Relaxed structures from a DFT study of the reaction Si (adatom) + Ga (top layer) → Si (top layer) + Ga (adatom) (an adatom's exchange into the top layer) on clean GaP(110)

They can include metastable forms and reference structures, such as a clean host or a free molecule. Learned potentials proposed many of the starting structures, and made any amorphous part.

A slab (Ga30H12P30Si), relaxed in r2SCAN+rVV10 with the first 24 atoms held:
73
Lattice="11.5332 0 0 0 10.8736 0 0 0 22.5" pbc="T T F"
H 1.922 3.625 6
H 5.767 3.625 6
H 9.611 3.625 6
H 1.922 9.062 6
H 5.767 9.062 6
H 9.611 9.062 6
H 0 0.534 6.114
H 3.844 0.534 6.114
H 7.689 0.534 6.114
H 0 5.97 6.114
H 3.844 5.97 6.114
H 7.689 5.97 6.114
P 0 1.359 7.282
P 3.844 1.359 7.282
P 7.689 1.359 7.282
Ga 1.922 2.718 7.282
Ga 5.767 2.718 7.282
Ga 9.611 2.718 7.282
P 0 6.796 7.282
P 3.844 6.796 7.282
P 7.689 6.796 7.282
Ga 1.922 8.155 7.282
Ga 5.767 8.155 7.282
Ga 9.611 8.155 7.282
P 1.922 4.006 9.223
P 5.767 4.006 9.223
P 9.611 4.005 9.223
Ga 0.001 5.366 9.171
Ga 3.844 5.367 9.175
Ga 7.688 5.366 9.171
P 1.926 9.458 9.211
P 5.762 9.458 9.211
P 9.611 9.454 9.213
Ga 0 10.814 9.176
Ga 3.844 10.818 9.178
Ga 7.689 10.814 9.176
P 3.844 1.28 11.133
P 7.69 1.271 11.126
P 11.532 1.271 11.126
Ga 1.919 2.642 11.129
Ga 5.77 2.642 11.129
Ga 9.611 2.634 11.13
P 0.018 6.728 11.1
P 3.844 6.705 11.12
P 7.671 6.728 11.1
Ga 1.938 8.093 11.105
Ga 5.75 8.092 11.104
Ga 9.611 8.066 11.093
P 9.611 4.097 12.974
P 9.611 9.413 13.033
P 1.924 9.46 13.037
P 5.764 9.46 13.037
P 1.914 4.021 13.06
P 5.775 4.021 13.06
Ga 0.01 5.424 13.085
Ga 3.844 5.378 13.11
Ga 7.679 5.423 13.086
Ga 3.845 10.824 13.114
Ga 7.718 10.783 13.08
Ga 11.504 10.783 13.08
Ga 1.915 2.303 14.635
Ga 5.773 2.304 14.634
Ga 1.926 7.714 14.556
Ga 5.763 7.714 14.556
Ga 9.611 7.686 14.575
Ga 9.612 2.928 14.927
P 7.788 1.193 15.016
P 11.434 1.191 15.019
P 3.844 1.129 15.19
P 0.011 6.567 15.167
P 3.844 6.574 15.16
P 7.678 6.567 15.167
Si 9.609 1.35 16.647

A slab (Ga30H12P30Si), relaxed in r2SCAN+rVV10 with the first 24 atoms held:
73
Lattice="11.5332 0 0 0 10.8736 0 0 0 22.5" pbc="T T F"
H 1.922 3.625 6
H 5.767 3.625 6
H 9.611 3.625 6
H 1.922 9.062 6
H 5.767 9.062 6
H 9.611 9.062 6
H 0 0.534 6.114
H 3.844 0.534 6.114
H 7.689 0.534 6.114
H 0 5.97 6.114
H 3.844 5.97 6.114
H 7.689 5.97 6.114
P 0 1.359 7.282
P 3.844 1.359 7.282
P 7.689 1.359 7.282
Ga 1.922 2.718 7.282
Ga 5.767 2.718 7.282
Ga 9.611 2.718 7.282
P 0 6.796 7.282
P 3.844 6.796 7.282
P 7.689 6.796 7.282
Ga 1.922 8.155 7.282
Ga 5.767 8.155 7.282
Ga 9.611 8.155 7.282
P 1.922 3.998 9.231
P 5.76 4.01 9.214
P 9.618 4.01 9.214
Ga 0.007 5.374 9.18
Ga 3.837 5.374 9.18
Ga 7.689 5.362 9.154
P 1.922 9.451 9.218
P 5.759 9.458 9.214
P 9.618 9.458 9.214
Ga 0.007 10.813 9.183
Ga 3.837 10.813 9.183
Ga 7.689 10.804 9.169
P 7.689 1.259 11.109
Ga 1.922 2.615 11.132
Ga 5.749 2.603 11.09
Ga 9.629 2.603 11.09
P 0.016 6.738 11.121
P 3.829 6.738 11.121
P 7.689 6.777 11.051
Ga 5.742 8.112 11.123
Ga 9.636 8.112 11.123
P 0.002 1.238 11.154
P 3.842 1.238 11.154
Ga 1.922 8.137 11.154
Ga 7.689 5.302 12.854
P 1.922 4.009 13.038
P 5.752 3.989 12.961
P 9.625 3.99 12.961
Ga 3.848 5.358 13.058
Ga 11.529 5.358 13.059
P 5.782 9.437 13.101
P 9.596 9.437 13.101
P 1.922 9.514 13.117
Ga 7.689 10.86 13.117
Ga 3.88 0.006 13.228
Ga 11.497 0.006 13.228
Ga 5.691 7.619 14.549
Ga 9.687 7.619 14.549
Ga 1.922 2.322 14.648
Ga 1.922 7.703 14.555
Ga 5.831 2.597 14.876
Ga 9.547 2.597 14.876
P 7.689 6.414 15.001
P 7.689 1.174 15.113
P 3.9 1.28 15.236
P 11.477 1.28 15.236
P 0.039 6.492 15.166
P 3.805 6.492 15.166
Si 7.689 4.082 15.857

A slab (Ga30H12P30Si), relaxed in r2SCAN+rVV10 with the first 24 atoms held:
73
Lattice="11.5332 0 0 0 10.8736 0 0 0 22.5" pbc="T T F"
H 1.922 3.625 6
H 5.767 3.625 6
H 9.611 3.625 6
H 1.922 9.062 6
H 5.767 9.062 6
H 9.611 9.062 6
H 0 0.534 6.114
H 3.844 0.534 6.114
H 7.689 0.534 6.114
H 0 5.97 6.114
H 3.844 5.97 6.114
H 7.689 5.97 6.114
P 0 1.359 7.282
P 3.844 1.359 7.282
P 7.689 1.359 7.282
Ga 1.922 2.718 7.282
Ga 5.767 2.718 7.282
Ga 9.611 2.718 7.282
P 0 6.796 7.282
P 3.844 6.796 7.282
P 7.689 6.796 7.282
Ga 1.922 8.155 7.282
Ga 5.767 8.155 7.282
Ga 9.611 8.155 7.282
P 1.912 4.005 9.23
P 5.767 4.003 9.201
P 9.621 4.005 9.23
Ga 0 5.383 9.188
Ga 3.845 5.362 9.161
Ga 7.689 5.362 9.161
P 1.914 9.451 9.222
P 5.767 9.474 9.197
P 9.619 9.451 9.222
Ga 0 10.816 9.184
Ga 3.829 10.811 9.179
Ga 7.705 10.812 9.179
P 3.826 1.256 11.131
P 7.707 1.256 11.131
Ga 1.908 2.62 11.127
Ga 5.767 2.59 11.065
Ga 9.625 2.62 11.128
P 0 6.743 11.14
P 3.843 6.756 11.074
P 7.69 6.756 11.074
Ga 1.925 8.114 11.145
Ga 5.767 8.126 11.092
Ga 9.607 8.114 11.145
P 0 1.215 11.175
P 5.767 3.968 12.904
Ga 3.891 5.326 12.935
Ga 7.642 5.326 12.937
P 1.928 4.019 13.037
P 9.605 4.019 13.038
P 5.767 9.568 13.004
Ga 0 5.354 13.07
P 1.988 9.416 13.146
P 9.546 9.416 13.146
Ga 3.859 0.079 13.224
Ga 7.676 0.078 13.225
Ga 0 10.746 13.201
Ga 5.767 7.826 14.449
Ga 1.945 2.285 14.606
Ga 9.586 2.285 14.606
Ga 1.913 7.608 14.635
Ga 9.62 7.608 14.634
Ga 5.764 2.937 15.022
P 4.006 6.478 15.048
P 7.528 6.479 15.048
P -0.001 1.164 15.175
P 3.932 1.337 15.212
P 7.599 1.337 15.212
P 0 6.437 15.218
Si 5.763 5.158 16.404

A slab (Ga30H12P30Si), relaxed in r2SCAN+rVV10 with the first 24 atoms held:
73
Lattice="11.5332 0 0 0 10.8736 0 0 0 22.5" pbc="T T F"
H 1.922 3.625 6
H 5.767 3.625 6
H 9.611 3.625 6
H 1.922 9.062 6
H 5.767 9.062 6
H 9.611 9.062 6
H 0 0.534 6.114
H 3.844 0.534 6.114
H 7.689 0.534 6.114
H 0 5.97 6.114
H 3.844 5.97 6.114
H 7.689 5.97 6.114
P 0 1.359 7.282
P 3.844 1.359 7.282
P 7.689 1.359 7.282
Ga 1.922 2.718 7.282
Ga 5.767 2.718 7.282
Ga 9.611 2.718 7.282
P 0 6.796 7.282
P 3.844 6.796 7.282
P 7.689 6.796 7.282
Ga 1.922 8.155 7.282
Ga 5.767 8.155 7.282
Ga 9.611 8.155 7.282
P 1.919 4.013 9.214
P 5.77 4.013 9.214
P 9.611 4.003 9.224
Ga 3.844 5.369 9.171
Ga 7.694 5.371 9.174
Ga 11.527 5.371 9.174
P 1.918 9.45 9.217
P 5.77 9.45 9.217
P 9.611 9.454 9.216
Ga 3.844 10.803 9.165
Ga 7.691 10.813 9.183
Ga 11.531 10.814 9.183
P 3.844 1.299 11.089
P 7.691 1.267 11.14
P 11.531 1.267 11.141
Ga 1.901 2.646 11.115
Ga 5.788 2.646 11.115
Ga 9.611 2.639 11.131
P 3.844 6.723 11.107
P 7.705 6.716 11.118
P 11.517 6.716 11.118
Ga 1.906 8.074 11.109
Ga 5.782 8.073 11.108
Ga 9.611 8.108 11.127
P 1.91 4.016 13.014
P 5.779 4.015 13.014
P 1.906 9.438 13.049
P 5.784 9.437 13.049
Ga 3.846 10.75 12.958
P 9.611 4.008 13.062
Ga 3.845 5.362 13.054
Ga 7.69 5.378 13.093
Ga 11.532 5.379 13.093
P 9.611 9.486 13.067
Ga 0.011 10.857 13.16
Ga 7.679 10.856 13.16
Ga 9.61 2.29 14.636
Ga 1.915 7.671 14.555
Ga 5.773 7.67 14.555
Ga 9.611 7.711 14.554
Ga 1.845 2.505 14.801
Ga 5.841 2.505 14.803
P 3.843 1.145 14.948
P 3.844 6.521 15.13
P 0.009 1.158 15.225
P 7.679 1.158 15.225
P 7.699 6.556 15.159
P 11.523 6.556 15.159
Si 3.844 3.113 16.126

A slab (Ga30H12P30Si), relaxed in r2SCAN+rVV10 with the first 24 atoms held:
73
Lattice="11.5332 0 0 0 10.8736 0 0 0 22.5" pbc="T T F"
H 1.922 3.625 6
H 5.767 3.625 6
H 9.611 3.625 6
H 1.922 9.062 6
H 5.767 9.062 6
H 9.611 9.062 6
H 0 0.534 6.114
H 3.844 0.534 6.114
H 7.689 0.534 6.114
H 0 5.97 6.114
H 3.844 5.97 6.114
H 7.689 5.97 6.114
P 0 1.359 7.282
P 3.844 1.359 7.282
P 7.689 1.359 7.282
Ga 1.922 2.718 7.282
Ga 5.767 2.718 7.282
Ga 9.611 2.718 7.282
P 0 6.796 7.282
P 3.844 6.796 7.282
P 7.689 6.796 7.282
Ga 1.922 8.155 7.282
Ga 5.767 8.155 7.282
Ga 9.611 8.155 7.282
P 1.918 4.013 9.221
P 5.767 4.011 9.208
P 9.616 4.013 9.222
Ga 0 5.382 9.184
Ga 3.845 5.369 9.169
Ga 7.688 5.369 9.169
P 1.92 9.447 9.222
P 9.613 9.447 9.222
P 5.767 9.459 9.209
Ga 0 10.811 9.181
Ga 3.837 10.808 9.173
Ga 7.697 10.808 9.173
P 0 1.256 11.143
P 3.836 1.268 11.114
P 7.697 1.268 11.114
Ga 1.917 2.637 11.117
Ga 5.767 2.612 11.083
Ga 9.616 2.637 11.117
P 0 6.735 11.132
P 3.85 6.723 11.109
P 7.683 6.723 11.109
Ga 1.931 8.099 11.137
Ga 5.766 8.101 11.108
Ga 9.602 8.099 11.137
P 5.767 3.943 12.992
P 1.924 4.028 13.036
P 9.61 4.028 13.036
Ga 3.88 5.346 13.042
Ga 7.653 5.346 13.042
P 5.767 9.499 13.032
Ga 3.869 0.023 13.148
Ga 7.665 0.023 13.148
Ga 0 5.379 13.09
P 1.957 9.463 13.09
P 9.576 9.463 13.09
Ga 0 10.797 13.141
Ga 5.766 7.745 14.517
Ga 1.949 2.3 14.59
Ga 9.583 2.299 14.59
Ga 1.914 7.676 14.574
Ga 9.618 7.676 14.573
Si 5.766 2.791 14.963
P 3.978 1.315 15.121
P 7.555 1.315 15.121
P 3.893 6.536 15.113
P 7.64 6.536 15.113
P 0 1.159 15.164
P 0 6.531 15.179
Ga 5.765 4.874 16.747
